Relaxed crystal structures

Ba2WO3F4 (Cc), relaxed in r2SCAN:
{"group": "Cc", "cell": {"a": 11.481, "b": 9.438, "c": 7.186, "beta": 126.06}, "sites": [["Ba", "4a", 0, 0.1181, 0], ["Ba", "4a", 0.2076, 0.3246, 0.6716], ["W", "4a", 0.3827, 0.031, 0.5483], ["O", "4a", 0.0583, 0.4077, 0.1783], ["O", "4a", 0.2833, 0.1835, 0.3929], ["O", "4a", 0.3674, 0.0607, 0.7919], ["F", "4a", 0.0022, 0.1507, 0.3785], ["F", "4a", 0.1886, 0.0834, 0.893], ["F", "4a", 0.32, 0.4628, 0.0567], ["F", "4a", 0.4619, 0.1664, 0.1905]]}

BaWTeO5F2 (P21/c), relaxed in r2SCAN:
{"group": "P2_1/c", "cell": {"a": 5.488, "b": 9.968, "c": 12.33, "beta": 115.14}, "sites": [["Ba", "4e", 0.0793, 0.044, 0.3378], ["W", "4e", 0.3875, 0.2349, 0.641], ["Te", "4e", 0.4287, 0.6114, 0.5714], ["O", "4e", 0.2657, 0.736, 0.7684], ["O", "4e", 0.2885, 0.0984, 0.15], ["O", "4e", 0.2925, 0.1617, 0.7588], ["O", "4e", 0.2897, 0.5147, 0.408], ["O", "4e", 0.4083, 0.2495, 0.9852], ["F", "4e", 0.0002, 0.6715, 0.9718], ["F", "4e", 0.4163, 0.0309, 0.5999]]}

KWTeO4F3 (P21/c), no spin, relaxed in r2SCAN:
{"group": "P2_1/c", "cell": {"a": 5.487, "b": 10.456, "c": 13.147, "beta": 125.82}, "sites": [["K", "4e", 0.0722, 0.0091, 0.3697], ["W", "4e", 0.4504, 0.2501, 0.6439], ["Te", "4e", 0.3874, 0.6434, 0.5614], ["O", "4e", 0.169, 0.772, 0.7563], ["O", "4e", 0.3076, 0.0951, 0.1211], ["O", "4e", 0.3919, 0.203, 0.7729], ["F", "4e", 0.2592, 0.4652, 0.3813], ["O", "4e", 0.4432, 0.2594, 0.9916], ["F", "4e", 0.0494, 0.7014, 0.9967], ["F", "4e", 0.4242, 0.0599, 0.6171]]}
